Relaxed structures: Al0.25Ga0.75P0.75Sb0.25/Al0.9375Ga0.0625As0.3125P0.6875 on AlAs0.625P0.375(001)

Each layer is strained to the substrate's lattice, and an alloy is one quasirandom cell.

Bulk Al0.25Ga0.75P0.75Sb0.25, strained in its (001) plane (4 Al, 12 Ga, 12 P and 4 Sb atoms), relaxed in r2SCAN+rVV10:
32
Lattice="7.9055 0 0 0 7.9055 0 0 0 11.2515" pbc="T T T"
Ga 4.059 0 0.536
Ga 7.774 0.001 0.595
Ga 3.976 3.95 0.67
Ga 7.876 3.947 0.724
P 5.874 0.001 2.02
P 2.022 3.952 2.043
P 5.885 3.952 2.026
Sb 2.004 0.004 2.054
Ga 5.814 2.003 3.354
Ga 5.814 5.903 3.356
Ga 2.121 2.116 3.518
Ga 2.121 5.794 3.516
P 4.02 2.024 4.903
Sb 7.866 2.04 4.918
P 4.019 5.887 4.906
Sb 7.867 5.871 4.922
Al 4.09 0.007 6.196
Ga 4.003 3.952 6.343
Ga 7.743 0.006 6.448
Al 7.9 3.952 6.64
P 5.851 0.004 7.814
P 2.048 3.952 7.824
P 5.878 3.957 7.821
Sb 2.017 7.899 7.784
Ga 5.894 2.006 9.156
Al 5.899 5.909 9.158
Ga 1.993 2.085 9.279
Al 1.991 5.797 9.298
P 7.859 2.016 10.547
P 3.986 2.015 10.553
P 3.99 5.887 10.551
P 7.857 5.883 10.551

Bulk Al0.9375Ga0.0625As0.3125P0.6875, strained in its (001) plane (15 Al, 5 As, 1 Ga and 11 P atoms), relaxed in r2SCAN+rVV10:
32
Lattice="7.9055 0 0 0 7.9055 0 0 0 10.9139" pbc="T T T"
Al 3.999 3.958 0.643
Al 7.86 3.953 0.634
Al 7.904 0 0.659
Al 3.954 7.9 0.668
As 1.97 3.961 2.011
P 5.936 3.96 2.011
P 1.969 7.897 2.007
P 5.935 7.899 2.008
Al 5.932 1.98 3.328
Al 1.974 1.934 3.373
Al 5.97 5.926 3.363
Al 1.934 5.971 3.408
As 3.968 1.98 4.774
As 7.891 1.979 4.778
As 3.966 5.927 4.773
P 7.89 5.928 4.776
Al 7.856 7.866 6.15
Al 4.004 -0.001 6.185
Al 3.955 3.955 6.214
Al 7.903 3.993 6.178
P 1.969 3.961 7.538
P 5.937 3.96 7.54
As 1.969 7.895 7.535
P 5.938 7.899 7.544
Ga 1.97 2.015 8.913
Al 5.935 1.974 8.871
Al 1.977 5.886 8.928
Al 5.929 5.932 8.881
P 3.967 1.975 10.233
P 7.891 1.976 10.233
P 3.968 5.93 10.233
P 7.891 5.93 10.232

A superlattice of the two layers (27 Al, 9 As, 21 Ga, 32 P and 7 Sb atoms), relaxed in r2SCAN:
96
Lattice="7.9055 0 0 0 7.9055 0 0 0 33.2562" pbc="T T T"
Ga 4.083 7.903 0.598
Ga 3.938 3.961 0.685
Ga 7.757 7.859 0.689
Ga 0.003 3.995 0.754
P 5.878 3.965 2.019
P 2.024 3.969 2.092
Sb 2.016 7.9 2.096
P 5.869 7.896 2.096
Ga 5.817 2.023 3.372
Ga 5.804 5.886 3.397
Ga 2.12 2.114 3.542
Ga 2.131 5.802 3.567
P 4.022 2.03 4.919
Sb 7.865 2.045 4.934
P 4.021 5.883 4.949
Sb 7.865 5.867 4.945
Al 4.091 0.013 6.214
Ga 4.003 3.947 6.365
Ga 7.739 0.008 6.456
Al 7.902 3.951 6.654
P 5.852 0.006 7.822
P 2.046 3.95 7.83
P 5.881 3.955 7.827
Sb 2.013 7.901 7.792
Ga 5.897 2.007 9.155
Al 5.901 5.908 9.152
Ga 1.991 2.09 9.28
Al 1.989 5.793 9.295
P 3.989 2.02 10.54
P 7.856 2.019 10.541
P 3.993 5.878 10.536
P 7.853 5.877 10.543
Ga 7.773 0 11.822
Ga 4.048 7.904 11.75
Ga 3.991 3.948 11.914
Ga 7.862 3.944 11.97
P 5.864 0.001 13.218
Sb 2.001 0.003 13.268
P 2.024 3.948 13.255
P 5.883 3.948 13.305
Ga 5.804 1.954 14.595
Ga 5.809 5.948 14.584
Ga 2.124 2.118 14.723
Ga 2.118 5.785 14.713
P 4 1.987 16.132
Sb 7.88 1.985 16.124
P 4 5.917 16.111
Sb 7.88 5.919 16.12
Al 4.032 3.963 17.473
Al 3.961 7.893 17.481
Al 7.825 3.953 17.753
Al 0.012 7.904 17.752
As 2.042 3.963 18.938
P 5.855 3.963 19.001
P 2.047 7.894 18.952
P 5.874 7.895 18.951
Al 2.017 1.937 20.304
Al 5.891 1.97 20.278
Al 5.93 5.936 20.319
Al 1.974 5.967 20.344
As 3.965 1.978 21.748
As 7.897 1.978 21.666
As 3.962 5.929 21.748
P 7.896 5.929 21.672
Al 7.861 7.867 23.049
Al 4.003 0 23.138
Al 0 3.992 23.076
Al 3.956 3.955 23.162
As 1.959 7.896 24.449
P 1.96 3.961 24.452
P 5.95 3.959 24.454
P 5.953 7.9 24.458
Ga 1.966 2.013 25.816
Al 5.94 1.975 25.779
Al 1.973 5.889 25.831
Al 5.935 5.932 25.788
P 3.964 1.974 27.13
P 7.894 1.974 27.128
P 3.966 5.933 27.128
P 7.894 5.933 27.127
Al 3.989 3.959 28.447
Al 7.87 3.953 28.423
Al 7.902 0.001 28.458
Al 3.955 7.9 28.479
As 1.959 3.961 29.818
P 5.946 3.961 29.773
P 1.959 7.897 29.803
P 5.945 7.9 29.807
Al 5.95 2.001 31.095
Al 5.987 5.906 31.13
Al 1.955 1.927 31.167
Al 1.91 5.979 31.203
As 3.979 1.996 32.499
As 3.975 5.914 32.489
As 7.877 1.986 32.584
P 7.872 5.919 32.579
